Relaxed point defects in MoV2C3 (C2/m)

Each is one defect in a periodic cell, named by the atoms that it adds and removes. Nearby atoms may have rearranged, and its site needn't be the most stable one. Unless it was free, the lattice is the bulk crystal's, which may come from another functional.

One interstitial H atom (C24HMo8V16), relaxed in r2SCAN with the lattice free:
49
Lattice="8.6289 -0.0155 -9.7748 12.9396 4.4668 -14.6585 -6.8903 0.0222 19.5608" pbc="T T T"
Mo 12.987 1.502 -14.669
C 13.768 3.012 -13.379
C 16.442 4.464 -13.398
V 12.056 3.021 -12.241
C 10.378 3.01 -11.036
Mo 8.67 3.003 -9.756
V 16.384 4.459 -9.787
Mo 13.806 3 -9.747
C 9.476 1.448 -8.512
C 12.092 3.01 -8.523
V 10.467 2.898 -7.45
V 7.717 1.463 -7.354
H 9.132 3.893 -6.458
C 6.064 1.457 -6.151
C 8.619 2.958 -6.13
Mo 6.872 2.956 -4.84
C 5.212 -0.008 -3.62
C 7.756 1.459 -3.622
C 10.339 3.026 -3.603
V 3.302 0.084 -2.561
V 6.03 1.487 -2.475
V 8.595 3.008 -2.476
V 11.232 4.472 -2.437
C 1.684 0.005 -1.269
C 4.337 1.466 -1.26
C 6.923 3.017 -1.259
V 0.045 0.018 0.025
Mo 2.617 1.468 -0.003
V 5.251 0.077 0.173
C 6.045 1.483 1.293
C 8.621 3.034 1.263
V 1.74 0.006 2.388
V 4.314 1.5 2.441
V 6.877 2.995 2.395
C -0.028 0.011 3.627
C 2.614 1.463 3.616
C 5.205 3.035 3.635
V -1.702 0.012 4.91
Mo 0.9 1.482 4.928
Mo 3.473 2.983 4.915
C 4.292 1.488 6.134
C 1.781 0.006 6.165
V 0.015 0.036 7.299
V 2.543 1.53 7.323
C -1.751 0.012 8.523
C 0.889 1.48 8.523
Mo -0.814 1.517 9.789
C 0.051 0.011 11.026
C -3.474 0.026 13.418
